Relaxed point defects in La4Bi2O9 (P1)

Each is one defect in a periodic cell, named by the atoms that it adds and removes. Nearby atoms may have rearranged, and its site needn't be the most stable one. Unless it was free, the lattice is the bulk crystal's, which may come from another functional.

N in place of one O atom (Bi8La16NO35, charge +1), loosely relaxed in r2SCAN:
60
Lattice="5.2116 -2.9928 8.7856 -6.417 -2.8743 8.8756 0.3817 -11.6773 0.1182" pbc="T T T"
O -0.76 -10.261 1.842
O -1.088 -4.428 1.778
La 0.335 -8.647 3.13
La -0.055 -2.829 3.148
O -0.908 -12.665 4.398
O -1.007 -6.959 4.352
O 1.006 -9.757 5.005
O 0.492 -3.955 5.077
La 0.021 -11.452 6.253
La -0.335 -5.862 6.391
Bi 2.057 -3.087 6.402
Bi 2.552 -8.844 6.529
Bi -3.351 -8.906 6.639
Bi -3.482 -3.145 6.645
O 4.209 -10.291 7.418
O 4.042 -4.532 7.396
O -1.622 -10.364 7.502
O 1.198 -7.351 7.527
O 4.11 -7.372 7.579
O -4.612 -7.319 7.63
O -0.264 -13.317 7.669
O -4.265 -13.164 7.745
N 1.223 -13.184 7.671
O 4.258 -13.185 7.656
O -1.743 -7.378 7.717
O -1.813 -4.504 7.662
O 1.183 -4.474 7.783
O 1.44 -10.115 7.875
O -4.621 -4.345 7.971
O -4.396 -10.141 8.052
La 5.166 -2.986 8.709
La -0.363 -8.776 8.846
La 2.752 -5.918 8.865
La 2.919 -11.736 8.958
La -2.842 -11.699 9.13
La -3.111 -5.936 9.065
La -0.373 -3.274 9.173
O 4.265 -10.244 10.331
O 3.965 -4.386 10.282
O -1.451 -10.247 10.409
O -1.827 -4.515 10.496
O -1.469 -13.325 10.662
O -1.493 -7.45 10.724
O 1.14 -4.722 10.779
O -4.087 -10.902 11.021
O 1.669 -11.022 11.091
O -4.461 -5.04 11.139
Bi 3.148 -14.84 11.621
Bi 2.932 -9.228 11.612
Bi -2.731 -9.146 11.676
Bi -2.704 -15.025 11.821
La -0.29 -11.752 12.039
La -0.486 -5.811 12.055
O -1.474 -9.907 13.194
O -1.376 -15.753 13.326
O 0.381 -6.932 13.935
O 0.322 -12.84 13.97
La -0.829 -8.783 15.223
La -0.641 -14.617 15.302
La -1.016 -11.678 17.687

N in place of one O atom (Bi8La16NO35, charge +3, atomic moments summing to 1.5 μB), loosely relaxed in r2SCAN:
60
Lattice="5.2116 -2.9928 8.7856 -6.417 -2.8743 8.8756 0.3817 -11.6773 0.1182" pbc="T T T"
O -1.03 -1.46 1.524
O -0.651 -10.275 1.912
O -0.928 -4.532 1.926
La 0.465 -8.707 3.173
La 0.166 -2.86 3.217
O -0.623 -6.791 4.275
O -0.714 -12.762 4.456
O 0.91 -9.766 5.09
O 0.778 -4.013 5.089
La -0.047 -11.625 6.446
La -0.217 -5.733 6.4
Bi 2.277 -3.067 6.531
Bi 2.47 -8.859 6.581
Bi -3.393 -8.813 6.595
Bi -3.499 -3.007 6.554
O 4.165 -10.328 7.393
O 3.978 -4.448 7.412
O -1.658 -10.206 7.536
O -1.83 -4.35 7.454
O 1.399 -13.158 7.644
O 4.076 -7.358 7.65
O -4.629 -7.294 7.597
O -1.774 -7.296 7.561
O 1.181 -7.309 7.621
O 4.329 -13.182 7.661
O -4.368 -13.092 7.745
O -1.49 -13.092 7.729
O 1.425 -10.121 7.947
O -4.605 -4.259 7.942
O -4.431 -10.121 7.961
O 1.189 -4.285 7.956
La -0.415 -8.685 8.742
La 2.982 -11.805 8.887
La -3.104 -5.853 8.927
La 2.743 -5.864 8.949
La -5.995 -14.509 8.972
La -0.247 -14.528 8.979
La -2.867 -11.719 8.968
N -0.192 -11.037 10.12
O 4.203 -10.341 10.348
O -1.645 -4.497 10.354
O 0.893 -11.295 10.726
O -1.734 -7.794 10.661
O -1.834 -13.352 10.761
O -4.23 -5.371 11.08
O 1.578 -5.219 11.108
O -3.636 -10.69 11.212
Bi 3.25 -15.062 11.691
Bi 3.222 -9.061 11.667
Bi -2.62 -15.259 11.819
Bi -3.194 -8.708 11.917
La -0.387 -5.952 11.978
La -1.252 -11.787 12.403
O -1.779 -9.572 13.178
O -1.161 -15.875 13.262
O 0.221 -7.004 13.891
O -0.037 -12.612 13.982
La -0.635 -14.646 15.249
La -0.856 -8.684 15.222
La -1.02 -11.699 17.601

N in place of one O atom (Bi8La16NO35, atomic moments summing to 0.7 μB), loosely relaxed in r2SCAN:
60
Lattice="5.2116 -2.9928 8.7856 -6.417 -2.8743 8.8756 0.3817 -11.6773 0.1182" pbc="T T T"
O -0.771 -10.291 1.84
O -0.95 -4.456 1.78
La 0.101 -2.884 3.137
La 0.326 -8.741 3.191
O -0.799 -12.777 4.407
O -0.967 -7 4.37
O 0.672 -4.076 5.03
O 0.907 -9.856 5.109
La -0.084 -11.609 6.379
La -0.277 -5.865 6.376
Bi 2.244 -3.188 6.419
Bi -3.351 -8.861 6.612
Bi 2.481 -8.921 6.56
Bi -3.525 -3.031 6.557
O 4.182 -10.298 7.444
O 4 -4.509 7.407
O -1.846 -4.434 7.433
O -1.65 -10.251 7.485
N 1.461 -13.222 7.563
O 4.278 -13.164 7.641
O 1.208 -7.37 7.571
O 4.093 -7.374 7.587
O -4.605 -7.275 7.619
O -1.465 -13.156 7.707
O -4.399 -13.117 7.68
O -1.726 -7.318 7.667
O 1.179 -4.434 7.845
O 1.408 -10.172 7.95
O -4.407 -10.11 8.011
O -4.606 -4.266 7.954
La -0.401 -8.747 8.848
La -0.569 -2.951 8.787
La 2.757 -5.939 8.926
La -2.842 -11.727 9.033
La 2.967 -11.74 9.015
La -3.072 -5.878 8.987
O -1.687 -4.389 10.325
O 4.112 -4.43 10.28
O 4.326 -10.262 10.351
O -1.482 -10.24 10.389
O -1.559 -7.417 10.637
O -1.352 -13.267 10.677
O 1.486 -5.138 11.025
O -4.092 -10.962 11.14
O 1.704 -10.952 11.11
O -4.302 -5.099 11.105
Bi 3.171 -15.044 11.643
Bi 3.013 -9.208 11.632
Bi -2.613 -15 11.721
Bi -2.799 -9.182 11.653
La -0.282 -11.688 12.033
La -0.48 -5.847 11.987
O -1.341 -15.723 13.244
O -1.542 -9.907 13.193
O 0.138 -6.974 13.896
O 0.318 -12.806 13.951
La -0.848 -8.755 15.2
La -0.664 -14.591 15.261
La -0.85 -17.498 17.701
La -0.999 -11.658 17.663

N in place of one O atom (Bi8La16NO35, charge +2, atomic moments summing to 0.7 μB), loosely relaxed in r2SCAN:
60
Lattice="5.2116 -2.9928 8.7856 -6.417 -2.8743 8.8756 0.3817 -11.6773 0.1182" pbc="T T T"
O -0.998 -1.447 1.496
O -0.926 -4.475 1.76
O -0.817 -10.284 1.858
La 0.178 -2.948 3.154
La 0.158 -8.74 3.261
O -0.625 -12.824 4.417
O -1.099 -7.014 4.391
O 0.791 -4.152 5.038
O 0.837 -9.804 5.111
La -0.01 -11.665 6.421
La -0.232 -5.884 6.373
Bi 2.503 -8.902 6.548
Bi -3.503 -3.077 6.492
Bi 2.289 -3.125 6.486
Bi -3.306 -8.902 6.675
O 4.165 -10.298 7.406
O -1.805 -4.479 7.389
O 4.012 -4.473 7.37
O -4.39 -13.161 7.578
O -1.518 -13.21 7.582
O 1.417 -13.197 7.606
O 4.314 -13.17 7.638
O 4.124 -7.376 7.555
O -4.539 -7.33 7.64
O -1.543 -10.323 7.717
O 1.233 -7.4 7.653
O -1.637 -7.365 7.775
O 1.433 -10.186 7.892
O 1.223 -4.365 7.884
O -4.427 -10.195 7.976
O -4.555 -4.282 7.958
La -0.568 -2.917 8.715
La -2.86 -11.866 8.899
La -0.277 -8.782 8.888
La 2.814 -5.925 8.938
La 2.94 -11.768 8.959
La -3.025 -5.874 8.953
O -1.614 -4.402 10.296
O 4.273 -10.286 10.358
O -1.387 -13.139 10.58
O -1.448 -7.592 10.808
O 1.47 -10.761 10.945
N -3.033 -10.186 10.853
O -4.093 -10.931 11.1
O 1.613 -5.191 11.065
O -4.152 -5.264 11.158
Bi 2.968 -9.158 11.589
Bi -2.605 -15.069 11.654
Bi 3.284 -15.095 11.698
La -0.366 -5.752 12.002
La -0.315 -11.667 12.071
Bi -2.727 -8.457 12.235
O -1.331 -9.741 13.113
O -1.31 -15.658 13.2
O 0.358 -12.698 13.935
O 0.051 -6.932 13.902
La -0.672 -14.583 15.233
La -0.769 -8.748 15.259
La -0.823 -17.491 17.693
La -1.012 -11.694 17.652

N in place of one O atom (Bi18La36NO80, charge -1), loosely relaxed in r2SCAN:
135
Lattice="-6.2262 -8.713 8.9347 -6.7987 8.803 8.7574 -10.835 -2.7866 -8.6816" pbc="T T T"
O -12.013 -1.428 -6.956
O -11.962 -3.904 -4.382
O -10.323 -0.968 -3.655
La -11.279 -2.775 -2.369
Bi -14.557 0.026 -2.183
Bi -8.747 -0.023 -2.234
Bi -14.368 -5.802 -2.141
O -7.044 -1.423 -1.363
O -12.694 -7.192 -1.343
O -12.857 -1.359 -1.316
O -9.797 -4.27 -1.19
O -7.135 1.526 -1.18
O -15.818 1.612 -1.175
O -12.938 1.585 -1.162
O -10.011 1.561 -1.223
O -15.637 -4.223 -1.075
O -12.771 -4.247 -1.144
O -3.996 -1.335 -0.864
O -15.816 4.619 -0.851
O -9.808 -1.269 -0.829
O -15.622 -1.215 -0.787
O -15.444 -7.051 -0.749
La -5.817 0.095 -0.005
La -11.624 0.158 0.032
La -11.454 -5.681 0.1
La -8.46 2.961 0.145
La -8.267 -2.881 0.193
La -14.269 3.018 0.19
La -13.881 -8.639 0.331
La -14.055 -2.83 0.26
O -1.075 -1.452 1.496
O -12.9 4.487 1.54
N -12.443 -7.219 1.616
O -6.894 -1.391 1.552
O -12.719 -1.293 1.594
O -6.766 -4.41 1.826
O -12.547 -4.231 1.809
O -6.956 1.425 1.791
O -12.761 1.503 1.82
O -18.4 -4.291 1.932
O -18.585 1.543 1.864
O -3.686 -2.189 2.269
O -9.506 -2.098 2.322
O -9.691 3.735 2.271
O -15.514 3.763 2.296
O -15.219 -7.935 2.4
O -15.333 -2.019 2.376
Bi -2.394 -0.403 2.764
Bi -8.204 -0.341 2.827
Bi -14.205 5.563 2.807
Bi -13.757 -6.214 2.879
Bi -8.005 -6.208 2.875
Bi -14.035 -0.247 2.856
La -5.888 2.991 3.146
La -5.691 -2.859 3.193
La -11.523 -2.775 3.231
La -17.504 3.103 3.226
La -11.691 3.056 3.185
La -17.16 -8.566 3.348
La -11.297 -8.621 3.274
La -17.323 -2.721 3.288
O -12.944 4.832 4.344
O -7.146 4.787 4.298
O -6.952 -1.075 4.367
O -12.79 -0.972 4.4
O -18.583 -0.927 4.441
O -12.563 -6.934 4.542
O -18.426 -6.751 4.503
O -5.107 -4 5.088
O -11.089 1.921 5.105
O -5.293 1.858 5.061
O -16.905 1.974 5.141
O -10.685 -9.79 5.234
O -10.923 -3.912 5.164
O -16.773 -3.81 5.235
La -6.438 5.923 6.3
La -12.252 5.98 6.339
La -6.052 -5.757 6.415
La -11.898 -5.721 6.442
La -12.066 0.138 6.401
La -6.239 0.062 6.373
La -17.702 -5.633 6.507
La -17.894 0.202 6.456
Bi -9.532 2.872 6.541
Bi -9.356 -2.97 6.595
Bi -15.358 2.937 6.58
Bi -9.174 -8.808 6.652
Bi -15.178 -2.9 6.654
Bi -20.973 -2.838 6.689
O -8.029 7.322 7.344
O -7.831 1.474 7.41
O -7.653 -4.358 7.465
O -13.477 -4.302 7.516
O -13.639 1.542 7.452
O -10.789 4.458 7.549
O -19.278 -4.243 7.572
O -10.606 -1.38 7.615
O -7.722 -1.413 7.634
O -7.907 4.428 7.569
O -13.724 4.494 7.612
O -10.43 -7.223 7.676
O -7.533 -7.236 7.691
O -22.25 -1.283 7.667
O -19.352 -1.299 7.722
O -16.42 -1.322 7.682
O -13.536 -1.347 7.67
O -10.595 1.628 7.942
O -10.416 -4.21 7.997
O -16.409 1.689 7.982
O -16.234 -4.156 8.05
La -6.405 -2.85 8.829
La -6.595 2.996 8.763
La -12.414 3.068 8.802
La -6.222 -8.667 8.872
La -12.228 -2.787 8.856
La -18.049 -2.723 8.923
La -9.239 5.865 8.907
La -8.874 -5.816 9.021
La -9.05 0.017 8.971
La -14.864 0.088 9.017
O -7.686 1.516 10.314
O -13.308 -4.267 10.423
O -7.522 -4.321 10.375
O -13.466 1.575 10.357
O -13.348 -1.456 10.648
O -19.2 -1.453 10.73
O -10.281 0.777 11.101
O -10.122 -5.052 11.158
O -16.015 0.779 11.177
Bi -8.833 -3.259 11.632
Bi -9.002 2.57 11.58
Bi -14.617 -3.199 11.686
La -12.287 0.109 12.015
O -13.542 1.89 13.172
O -11.7 -1.026 13.924

Sn in place of one Bi atom (Bi7La16O36Sn, charge +1), loosely relaxed in r2SCAN:
60
Lattice="5.2116 -2.9928 8.7856 -6.417 -2.8743 8.8756 0.3817 -11.6773 0.1182" pbc="T T T"
O -0.83 -7.319 1.578
O -0.892 -4.42 1.659
O -0.683 -10.318 1.97
La 0.127 -2.893 3.146
La 0.452 -8.728 3.281
O -0.599 -12.617 4.424
O -0.893 -7.002 4.39
O 0.711 -3.997 5.106
O 1.516 -9.465 5.296
La -0.247 -5.847 6.405
La -0.014 -11.666 6.527
Bi 2.258 -3.118 6.541
Bi -3.558 -3.036 6.516
Bi -3.41 -8.861 6.595
Sn 2.443 -8.931 6.968
O 4.01 -10.295 7.391
O -1.659 -10.244 7.43
O 3.898 -7.563 7.407
O 3.991 -4.537 7.436
O -1.846 -4.412 7.421
O -4.408 -13.128 7.642
O -4.692 -7.276 7.632
O -1.761 -7.282 7.641
O 1.419 -13.198 7.69
O 4.306 -13.197 7.744
O -1.466 -13.097 7.678
O 1.199 -7.393 7.653
O 1.195 -4.364 7.931
O -4.612 -4.271 7.921
O -4.459 -10.122 7.991
O 1.342 -10.213 8.131
La -0.618 -2.921 8.789
La -0.48 -8.72 8.859
La -5.998 -14.537 8.969
La -2.883 -11.706 9.011
La -3.093 -5.856 8.974
La 2.737 -5.925 9.008
La 2.952 -11.819 9.078
O -1.708 -4.398 10.341
O 4.121 -4.43 10.312
O -1.51 -10.244 10.385
O -1.601 -7.413 10.643
O -1.397 -13.259 10.671
O -4.139 -10.902 11.059
O 1.528 -5.159 11.066
O -4.344 -5.065 11.074
O 1.769 -11.042 11.237
Bi 3.044 -9.292 11.644
Bi -2.623 -14.996 11.73
Bi 3.255 -14.993 11.704
Bi -2.801 -9.148 11.651
La -0.311 -11.703 12.044
La -0.472 -5.832 11.963
O -1.507 -9.872 13.161
O -1.368 -15.748 13.267
O 0.111 -6.979 13.898
O 0.265 -12.816 13.975
La -0.878 -8.745 15.162
La -0.726 -14.609 15.258
La -1.022 -11.699 17.653

Sn in place of one Bi atom (Bi17La36O81Sn, charge -1), relaxed in r2SCAN:
135
Lattice="-6.2262 -8.713 8.9347 -6.7987 8.803 8.7574 -10.835 -2.7866 -8.6816" pbc="T T T"
O -11.966 -1.415 -6.956
O -12.011 -3.985 -4.366
O -10.556 -1.044 -3.71
La -11.298 -2.768 -2.382
Sn -8.822 -0.008 -2.283
Bi -14.553 0.021 -2.172
Bi -14.367 -5.804 -2.13
O -12.663 -7.211 -1.266
O -12.894 -1.382 -1.297
O -7.015 -1.42 -1.328
O -9.818 -4.301 -1.167
O -15.814 1.612 -1.158
O -12.93 1.562 -1.16
O -12.772 -4.274 -1.079
O -15.633 -4.229 -1.114
O -10.014 1.563 -1.121
O -9.829 -1.291 -0.913
O -3.982 -1.327 -0.884
O -15.639 -1.221 -0.778
O -15.799 4.616 -0.842
O -15.428 -7.058 -0.735
La -11.592 0.126 0.023
La -5.824 0.1 -0.02
La -11.428 -5.684 0.091
La -8.281 -2.823 0.145
La -8.445 2.946 0.131
La -14.245 3.005 0.182
La -13.879 -8.662 0.304
La -14.086 -2.825 0.256
O -1.067 -1.451 1.502
O -12.89 4.505 1.532
O -12.496 -7.179 1.636
O -6.905 -1.383 1.561
O -12.707 -1.337 1.598
O -6.76 -4.409 1.839
O -6.967 1.426 1.807
O -12.753 1.484 1.829
O -12.578 -4.353 1.883
O -18.384 -4.288 1.936
O -18.587 1.544 1.867
O -3.697 -2.156 2.263
O -9.531 -2.08 2.293
O -9.69 3.739 2.289
O -15.497 3.781 2.309
O -15.102 -7.889 2.403
O -15.318 -2.052 2.384
Bi -2.378 -0.398 2.777
Bi -8.21 -0.329 2.83
Bi -14.21 5.567 2.794
Bi -8.007 -6.165 2.867
Bi -13.793 -6.128 2.926
Bi -14.012 -0.268 2.857
La -5.88 2.99 3.148
La -11.505 -2.781 3.244
La -5.694 -2.838 3.192
La -17.502 3.1 3.226
La -11.693 3.056 3.189
La -11.294 -8.632 3.298
La -17.314 -2.733 3.303
La -17.11 -8.561 3.369
O -12.958 4.849 4.338
O -7.141 4.785 4.307
O -12.435 -6.775 4.412
O -6.966 -1.072 4.373
O -12.761 -0.983 4.403
O -18.582 -0.942 4.449
O -18.4 -6.757 4.51
O -5.105 -3.969 5.113
O -11.103 1.936 5.114
O -5.29 1.859 5.064
O -16.912 1.971 5.142
O -10.683 -9.76 5.211
O -16.716 -3.862 5.218
O -10.907 -3.869 5.181
La -6.435 5.919 6.307
La -12.274 6.006 6.35
La -6.054 -5.758 6.417
La -12.061 0.142 6.41
La -6.255 0.076 6.363
La -17.872 0.194 6.449
La -17.656 -5.678 6.529
La -11.868 -5.703 6.474
Bi -9.545 2.884 6.546
Bi -9.343 -2.956 6.605
Bi -15.158 -2.899 6.643
Bi -15.357 2.941 6.583
Bi -9.146 -8.797 6.655
Bi -20.963 -2.854 6.691
O -7.841 1.482 7.415
O -8.012 7.323 7.355
O -7.635 -4.359 7.476
O -13.457 -4.273 7.504
O -13.646 1.547 7.454
O -19.257 -4.258 7.558
O -10.6 -1.373 7.622
O -7.716 -1.401 7.648
O -7.913 4.438 7.57
O -13.741 4.496 7.601
O -10.801 4.468 7.555
O -10.392 -7.219 7.666
O -7.51 -7.242 7.689
O -22.222 -1.27 7.696
O -19.343 -1.299 7.713
O -16.413 -1.317 7.669
O -13.528 -1.335 7.676
O -13.301 -7.131 7.767
O -10.602 1.637 7.949
O -10.4 -4.204 8.009
O -16.214 -4.142 8.046
O -16.413 1.682 7.978
La -6.405 -2.841 8.83
La -6.606 3.003 8.762
La -12.425 3.08 8.802
La -6.209 -8.672 8.888
La -12.222 -2.777 8.869
La -18.032 -2.728 8.905
La -9.247 5.877 8.908
La -8.85 -5.82 9.035
La -9.051 0.027 8.979
La -14.861 0.092 9.015
O -7.68 1.515 10.324
O -13.301 -4.26 10.431
O -7.499 -4.318 10.38
O -13.489 1.582 10.363
O -19.173 -1.393 10.691
O -13.362 -1.436 10.651
O -10.288 0.788 11.107
O -16.095 0.853 11.136
O -10.104 -5.056 11.162
Bi -8.815 -3.27 11.646
Bi -8.998 2.568 11.588
Bi -14.616 -3.207 11.696
La -12.297 0.12 12.014
O -13.559 1.909 13.17
O -11.705 -1.002 13.939

Sn in place of one Bi atom (Bi17La36O81Sn, atomic moments summing to 0.7 μB), relaxed in r2SCAN:
135
Lattice="-6.2262 -8.713 8.9347 -6.7987 8.803 8.7574 -10.835 -2.7866 -8.6816" pbc="T T T"
O -11.91 -1.415 -6.895
O -11.917 -3.838 -4.368
O -10.144 -0.89 -3.545
La -11.24 -2.746 -2.33
Bi -14.561 0.033 -2.181
Bi -14.375 -5.806 -2.128
Sn -8.772 -0.026 -2.087
O -7.128 -1.391 -1.395
O -12.666 -7.202 -1.267
O -12.855 -1.365 -1.313
O -7.211 1.447 -1.266
O -10 1.519 -1.172
O -15.821 1.614 -1.171
O -9.81 -4.285 -1.144
O -15.623 -4.228 -1.099
O -12.732 -4.243 -1.102
O -12.935 1.582 -1.146
O -4.022 -1.34 -0.864
O -9.822 -1.276 -0.765
O -15.622 -1.216 -0.781
O -15.817 4.618 -0.841
O -15.429 -7.056 -0.729
La -5.834 0.09 -0.017
La -11.431 -5.683 0.089
La -11.625 0.147 0.059
La -8.283 -2.873 0.216
La -14.069 -2.82 0.244
La -8.461 2.947 0.156
La -14.266 3.017 0.186
La -13.878 -8.66 0.298
O -6.893 -1.394 1.548
O -1.079 -1.446 1.506
O -12.896 4.505 1.536
O -12.502 -7.175 1.64
O -12.708 -1.341 1.612
O -18.3 -7.129 1.732
O -6.75 -4.413 1.849
O -6.946 1.436 1.751
O -12.784 1.483 1.844
O -12.575 -4.351 1.878
O -18.388 -4.303 1.945
O -18.579 1.552 1.876
O -3.671 -2.164 2.31
O -9.696 3.723 2.273
O -15.513 3.792 2.311
O -15.108 -7.875 2.404
O -15.315 -2.07 2.38
O -9.498 -2.116 2.374
Bi -2.368 -0.373 2.781
Bi -8.203 -0.34 2.824
Bi -14.211 5.568 2.797
Bi -8.008 -6.179 2.878
Bi -13.792 -6.106 2.918
Bi -14.026 -0.287 2.876
La -5.878 2.988 3.143
La -5.68 -2.844 3.205
La -17.509 3.122 3.236
La -11.699 3.05 3.194
La -11.297 -8.632 3.301
La -11.511 -2.794 3.264
La -17.315 -2.735 3.3
La -17.047 -8.561 3.396
O -12.96 4.848 4.344
O -7.137 4.78 4.302
O -12.467 -6.783 4.42
O -6.947 -1.056 4.362
O -12.769 -1.002 4.417
O -18.362 -6.815 4.535
O -18.568 -0.938 4.451
O -5.106 -3.971 5.13
O -11.107 1.927 5.117
O -5.294 1.869 5.066
O -10.707 -9.755 5.23
O -16.727 -3.86 5.224
O -10.936 -3.897 5.203
O -16.917 1.993 5.156
La -6.452 5.92 6.309
La -12.294 5.996 6.347
La -6.067 -5.761 6.43
La -12.064 0.134 6.418
La -6.254 0.079 6.371
La -17.667 -5.672 6.53
La -11.882 -5.71 6.471
La -17.874 0.194 6.45
Bi -9.348 -2.966 6.62
Bi -15.356 2.935 6.592
Bi -9.549 2.881 6.551
Bi -9.172 -8.801 6.681
Bi -20.977 -2.851 6.694
Bi -15.164 -2.917 6.652
O -7.837 1.482 7.421
O -8.042 7.325 7.363
O -7.643 -4.36 7.497
O -13.458 -4.326 7.536
O -13.651 1.542 7.455
O -10.811 4.467 7.549
O -19.272 -4.252 7.557
O -10.599 -1.384 7.631
O -7.713 -1.407 7.648
O -7.922 4.438 7.582
O -13.738 4.508 7.625
O -10.439 -7.217 7.71
O -7.538 -7.242 7.722
O -13.532 -1.358 7.682
O -22.234 -1.265 7.704
O -19.347 -1.292 7.712
O -16.413 -1.33 7.662
O -10.406 -4.216 8.015
O -10.603 1.63 7.954
O -16.415 1.683 7.988
O -16.223 -4.166 8.055
La -6.404 -2.844 8.842
La -6.605 3.006 8.768
La -12.423 3.068 8.806
La -6.212 -8.674 8.895
La -12.22 -2.786 8.878
La -18.042 -2.729 8.905
La -9.255 5.869 8.922
La -9.05 0.025 8.983
La -14.859 0.082 9.018
La -8.856 -5.808 9.058
O -7.675 1.514 10.327
O -13.307 -4.269 10.433
O -13.491 1.572 10.367
O -13.366 -1.451 10.661
O -19.181 -1.389 10.693
O -16.096 0.841 11.141
O -10.285 0.788 11.114
O -10.1 -5.043 11.169
Bi -8.99 2.568 11.593
Bi -8.779 -3.29 11.679
Bi -14.619 -3.213 11.698
La -12.294 0.115 12.02
O -13.56 1.903 13.182
O -11.711 -1.007 13.945

Mg in place of one Bi atom (Bi7La16MgO36, charge -1), loosely relaxed in r2SCAN:
60
Lattice="5.2116 -2.9928 8.7856 -6.417 -2.8743 8.8756 0.3817 -11.6773 0.1182" pbc="T T T"
O -0.838 -7.333 1.575
O -0.938 -4.472 1.728
O -0.605 -10.382 1.989
La 0.121 -2.921 3.136
La 0.474 -8.788 3.344
O -0.611 -12.693 4.4
O -0.868 -7.014 4.395
O 0.735 -4.052 5.056
O 1.245 -9.645 5.333
La -0.207 -5.878 6.406
La 0.061 -11.519 6.452
Bi 2.273 -3.089 6.499
Bi -3.571 -3.014 6.526
Bi -3.393 -8.847 6.594
Mg 2.351 -8.969 6.957
O 4.028 -10.313 7.416
O -1.684 -10.222 7.394
O 3.979 -4.494 7.378
O -1.842 -4.418 7.391
O 3.952 -7.458 7.458
O 1.405 -13.18 7.593
O -4.439 -13.108 7.647
O -4.668 -7.264 7.624
O -1.781 -7.295 7.606
O 4.262 -13.208 7.714
O -1.515 -13.1 7.654
O 1.162 -7.34 7.69
O -4.608 -4.257 7.942
O 1.213 -4.319 7.905
O -4.458 -10.104 7.984
O 1.279 -10.265 8.154
La 5.303 -8.807 8.707
La -0.238 -14.556 8.832
La -0.415 -8.727 8.808
La 2.74 -5.979 8.912
La -2.863 -11.691 8.969
La 2.899 -11.729 9.009
La -3.073 -5.866 8.953
O 4.134 -4.479 10.264
O -1.686 -4.383 10.301
O -1.488 -10.238 10.353
O -1.366 -13.254 10.641
O -1.57 -7.395 10.621
O -4.05 -10.983 11.133
O 1.54 -5.196 11.094
O -4.312 -5.099 11.08
O 1.766 -11.06 11.245
Bi 3.075 -9.299 11.649
Bi -2.794 -9.169 11.61
Bi -2.618 -14.999 11.679
Bi 3.278 -15.046 11.667
La -0.305 -11.693 12.021
La -0.473 -5.824 11.962
O -1.5 -9.851 13.133
O -1.398 -15.721 13.243
O 0.072 -6.947 13.909
O 0.236 -12.812 13.954
La -0.919 -8.781 15.184
La -0.769 -14.566 15.269
La -0.822 -17.513 17.737

Mg in place of one Bi atom (Bi7La16MgO36, charge +1), loosely relaxed in r2SCAN:
60
Lattice="5.2116 -2.9928 8.7856 -6.417 -2.8743 8.8756 0.3817 -11.6773 0.1182" pbc="T T T"
O -0.724 -10.246 1.754
O -0.788 -4.388 1.919
La 0.377 -2.605 3.092
La 0.294 -8.732 3.22
O -0.721 -12.809 4.433
O -0.848 -6.784 4.375
O 1.556 -3.491 5.037
O 0.852 -9.794 5.212
La -0.089 -11.658 6.477
La -0.289 -5.937 6.503
Bi -3.642 -3.047 6.451
Bi -3.383 -8.908 6.572
Bi 2.413 -8.968 6.653
Bi 2.346 -3.078 6.864
O -1.873 -4.424 7.312
O 3.888 -4.457 7.375
O 4.139 -10.38 7.483
O -1.664 -10.259 7.523
O 4.177 -13.378 7.559
O -4.501 -13.164 7.637
O -4.619 -7.317 7.566
O 1.417 -13.246 7.728
O -1.549 -13.115 7.697
O 1.195 -7.381 7.747
O 4.104 -7.352 7.698
O -1.683 -7.273 7.683
O -4.669 -4.339 7.836
O 1.148 -4.406 7.949
O 1.341 -10.23 8.027
O -4.446 -10.142 7.956
La -0.752 -2.928 8.819
La -0.477 -8.788 8.936
La -6.176 -8.724 8.892
La -3.089 -5.818 8.949
La -2.944 -11.748 9.048
La -5.849 -14.579 9.095
La 2.935 -11.727 9.122
La 2.77 -6.027 9.069
O -1.63 -4.553 10.203
O 4.107 -4.433 10.289
O -1.564 -10.291 10.435
O 4.303 -10.229 10.38
O -1.602 -13.353 10.716
O -1.792 -7.463 10.681
O -4.501 -4.268 10.857
O 1.675 -10.951 11.124
O -4.224 -10.915 11.092
O 1.513 -5.137 11.149
Mg -2.35 -15.087 11.517
Bi 3.07 -9.094 11.639
Bi 3.166 -15.104 11.72
Bi -2.852 -9.22 11.737
La -0.342 -11.775 12
La -0.617 -5.785 11.985
O -1.366 -15.655 13.152
O -1.541 -10.021 13.226
O 0.345 -12.856 13.931
O 0.065 -7.005 13.87
La -0.736 -14.635 15.118
La -0.888 -8.818 15.165

Mg in place of one Bi atom (Bi7La16MgO36, atomic moments summing to 0.9 μB), loosely relaxed in r2SCAN:
60
Lattice="5.2116 -2.9928 8.7856 -6.417 -2.8743 8.8756 0.3817 -11.6773 0.1182" pbc="T T T"
O -0.756 -10.28 1.796
O -0.795 -4.418 1.84
La 0.344 -2.732 3.077
La 0.276 -8.732 3.222
O -0.69 -12.814 4.429
O -0.944 -6.848 4.372
O 1.015 -3.945 5.074
O 0.842 -9.808 5.183
La -0.254 -5.848 6.437
La -0.088 -11.65 6.46
Bi -3.584 -3.025 6.492
Bi -3.37 -8.864 6.608
Bi 2.437 -8.936 6.619
Bi 2.304 -3.09 6.664
O -1.854 -4.391 7.33
O 3.954 -4.482 7.375
O 4.134 -10.365 7.453
O -1.663 -10.245 7.507
O 4.198 -13.314 7.616
O -4.485 -13.128 7.632
O 4.086 -7.383 7.637
O -4.61 -7.286 7.623
O 1.389 -13.196 7.661
O -1.567 -13.12 7.705
O -1.688 -7.255 7.672
O 1.202 -7.344 7.661
O -4.626 -4.283 7.892
O 1.363 -10.182 8.014
O -4.428 -10.116 7.986
O 1.202 -4.348 7.979
La -0.299 -14.587 8.927
La -0.465 -8.748 8.886
La -5.959 -14.545 8.981
La 2.926 -11.755 9.043
La -2.934 -11.731 9.038
La 2.784 -5.971 9.006
La -3.05 -5.8 9.009
O -1.514 -4.546 10.203
O 4.156 -4.436 10.281
O -1.543 -10.286 10.409
O 4.292 -10.263 10.353
O -1.591 -13.377 10.745
O -1.687 -7.466 10.68
O -4.302 -4.585 11.009
O 1.669 -10.972 11.142
O -4.199 -10.932 11.117
O 1.59 -5.201 11.144
Mg -2.261 -15.166 11.554
Bi 3.012 -9.166 11.604
Bi 3.216 -15.108 11.703
Bi -2.825 -9.207 11.703
La -0.362 -11.782 12.008
La -0.524 -5.808 11.979
O -1.274 -15.69 13.187
O -1.552 -9.988 13.216
O 0.122 -7.035 13.88
O 0.322 -12.792 13.96
La -0.719 -14.617 15.141
La -0.852 -8.797 15.18
La -0.989 -11.704 17.666
